Relaxed structures: R-3m CuCrO2(1-102) on C2/m Ga2O3(100)

2 cells of CuCrO2(1-102) on 2 of Ga2O3(100), with [11-20] along [001]; the film is strained by +2.0% and −2.2% in the plane and +0.1% along its normal. The learned potential PET-MAD placed the film on the substrate, for up to three pairs of terminations. DFT then relaxed up to 6 Å on each side of the interface, with the rest of the substrate held and the rest of the film rigid, and the same atoms of each slab alone.

The interface (16 Cr, 16 Cu, 32 Ga and 80 O atoms), relaxed in r2SCAN+rVV10:
144
Lattice="0 5.807 0 -6.0793 0 0 0 0 56" pbc="T T F"
O -4.562 1.219 7.244
O -1.522 1.219 7.244
O -4.56 4.522 7.263
O -1.52 4.522 7.263
Ga -3.042 5.777 7.521
Ga -0.002 5.777 7.521
Ga -4.56 2.866 8.122
Ga -1.52 2.866 8.122
O -3.04 2.854 9.184
O 0 2.854 9.184
O -3.04 5.8 9.412
O 0 5.8 9.412
Ga -4.559 5.769 10.427
Ga -1.52 5.769 10.427
Ga -3.042 2.958 11.133
Ga -0.002 2.958 11.133
O -4.561 1.573 11.337
O -1.521 1.573 11.337
O -4.561 4.153 11.267
O -1.522 4.153 11.267
O -3.04 0.141 13.244
O 0 0.141 13.244
O -3.04 2.749 13.156
O 0 2.749 13.156
Ga -4.559 1.353 13.324
Ga -1.52 1.353 13.324
Ga -3.04 4.341 14.132
Ga 0 4.341 14.132
O -4.559 4.299 15.17
O -1.52 4.299 15.17
O -4.559 1.485 15.254
O -1.52 1.485 15.254
Ga -3.04 1.442 16.293
Ga 0 1.442 16.293
Ga -4.559 4.431 17.101
Ga -1.52 4.431 17.101
O -3.04 5.643 17.181
O 0 5.643 17.181
O -3.04 3.035 17.269
O 0 3.035 17.269
O -4.559 4.206 19.097
O -1.52 4.206 19.097
O -4.559 1.599 19.185
O -1.52 1.599 19.185
Ga -3.04 2.811 19.265
Ga 0 2.811 19.265
Ga -4.559 5.799 20.073
Ga -1.52 5.799 20.073
O -3.04 5.756 21.112
O 0 5.756 21.112
O -3.04 2.943 21.196
O 0 2.943 21.196
Ga -4.559 2.9 22.234
Ga -1.52 2.9 22.234
Ga -3.04 0.081 23.042
Ga 0 0.081 23.042
O -4.559 1.293 23.122
O -1.52 1.293 23.122
O -4.559 4.492 23.21
O -1.52 4.492 23.21
O -6.068 5.67 25.048
O -3.051 5.664 25.026
O -6.069 3.071 25.135
O -3.049 3.073 25.087
Ga -4.557 4.28 25.216
Ga -1.522 4.268 25.213
Ga -3.064 1.465 25.942
Ga -6.063 1.46 26.003
O -4.535 1.434 27.045
O -1.549 1.435 26.953
O -1.538 4.38 27.136
O -4.529 4.38 27.171
Ga -3.025 4.366 28.224
Ga 0 4.364 28.182
Ga -1.499 1.456 28.833
O -0.06 0.187 29.02
Ga -4.641 1.455 28.973
O -0.057 2.726 29
O -2.946 0.162 29.188
O -2.944 2.756 29.179
O -4.454 4.363 30.808
O -4.495 1.462 30.88
Cr -3.258 2.938 31.235
Cr -3.259 5.79 31.237
Cu -0.112 4.364 31.398
Cu -0.144 1.462 31.547
O -1.98 1.46 31.673
O -1.951 4.364 31.679
O -3.658 0.005 33.165
O -3.658 2.917 33.163
Cr -2.42 1.461 33.633
Cu -5.451 2.93 33.65
Cr -2.407 4.364 33.629
Cu -5.452 5.798 33.651
O -1.162 0.009 34.131
O -1.162 2.911 34.131
O -2.894 1.463 35.557
O -2.892 4.367 35.556
Cr -1.639 0.015 36.049
Cu -4.679 1.463 36.05
Cr -1.639 2.918 36.049
Cu -4.679 4.367 36.05
O -0.405 1.424 36.547
O -0.405 4.328 36.547
O -2.162 0.054 37.984
O -2.162 2.957 37.984
Cu -3.968 0.011 38.484
Cr -0.929 1.466 38.483
Cu -3.968 2.915 38.484
Cr -0.929 4.37 38.483
O -5.774 2.876 38.981
O -5.774 5.779 38.981
O -1.452 1.505 40.418
O -1.452 4.409 40.418
Cr -0.218 0.015 40.917
Cu -3.258 1.463 40.918
Cr -0.218 2.918 40.917
Cu -3.258 4.367 40.918
O -5.063 1.424 41.415
O -5.063 4.328 41.415
O -0.742 0.054 42.852
O -0.742 2.957 42.852
Cu -2.547 0.011 43.352
Cr -5.587 1.466 43.351
Cu -2.547 2.915 43.352
Cr -5.587 4.37 43.351
O -4.353 2.876 43.849
O -4.353 5.779 43.849
O -6.027 1.446 45.305
O -6.027 4.35 45.305
Cu -1.741 1.447 45.761
Cr -4.803 2.896 45.804
Cu -1.741 4.351 45.761
Cr -4.803 5.799 45.804
O -3.543 1.443 46.217
O -3.543 4.346 46.217
O -5.152 2.898 47.816
O -5.152 5.801 47.816
Cr -3.773 1.438 48.145
Cr -3.773 4.341 48.145
Cu -0.927 2.896 48.17
Cu -0.927 5.8 48.17
O -2.718 2.89 48.704
O -2.718 5.793 48.704

The strained slab of R-3m CuCrO2(1-102) alone (16 Cr, 16 Cu and 32 O atoms), relaxed in r2SCAN+rVV10:
64
Lattice="0 5.807 0 -6.0793 0 0 0 0 32" pbc="T T F"
O -4.494 1.459 7.093
O -4.494 4.363 7.093
Cr -3.369 0.007 7.588
Cu -0.176 1.459 7.602
Cr -3.368 2.911 7.588
Cu -0.176 4.362 7.602
O -2.004 1.458 7.948
O -2.004 4.361 7.949
O -3.655 0.006 9.482
O -3.655 2.909 9.482
Cu -5.452 0.005 9.925
Cr -2.384 1.457 9.914
Cu -5.452 2.908 9.925
Cr -2.385 4.361 9.914
O -1.148 0.005 10.417
O -1.148 2.908 10.417
O -2.85 1.457 11.851
O -2.85 4.361 11.851
Cr -1.597 0.009 12.352
Cu -4.636 1.457 12.352
Cr -1.597 2.912 12.352
Cu -4.636 4.36 12.352
O -0.362 1.418 12.85
O -0.362 4.322 12.85
O -2.12 0.048 14.287
O -2.12 2.951 14.287
Cu -3.926 0.005 14.786
Cr -0.886 1.46 14.786
Cu -3.926 2.909 14.786
Cr -0.886 4.364 14.786
O -5.731 2.87 15.284
O -5.731 5.773 15.284
O -1.409 1.499 16.721
O -1.409 4.403 16.721
Cr -0.176 0.009 17.22
Cu -3.215 1.457 17.22
Cr -0.176 2.912 17.22
Cu -3.215 4.36 17.22
O -5.021 1.418 17.718
O -5.021 4.322 17.718
O -0.699 0.048 19.155
O -0.699 2.951 19.155
Cu -2.505 0.005 19.654
Cr -5.545 1.46 19.654
Cu -2.505 2.909 19.654
Cr -5.545 4.364 19.654
O -4.311 2.87 20.152
O -4.311 5.773 20.152
O -5.985 1.44 21.608
O -5.985 4.343 21.608
Cu -1.699 1.441 22.064
Cr -4.761 2.89 22.107
Cu -1.699 4.345 22.064
Cr -4.761 5.793 22.107
O -3.501 1.437 22.52
O -3.501 4.34 22.52
O -5.109 2.892 24.118
O -5.109 5.795 24.118
Cr -3.73 1.431 24.447
Cr -3.73 4.335 24.447
Cu -0.884 2.89 24.473
Cu -0.884 5.794 24.473
O -2.675 2.884 25.007
O -2.675 5.787 25.007
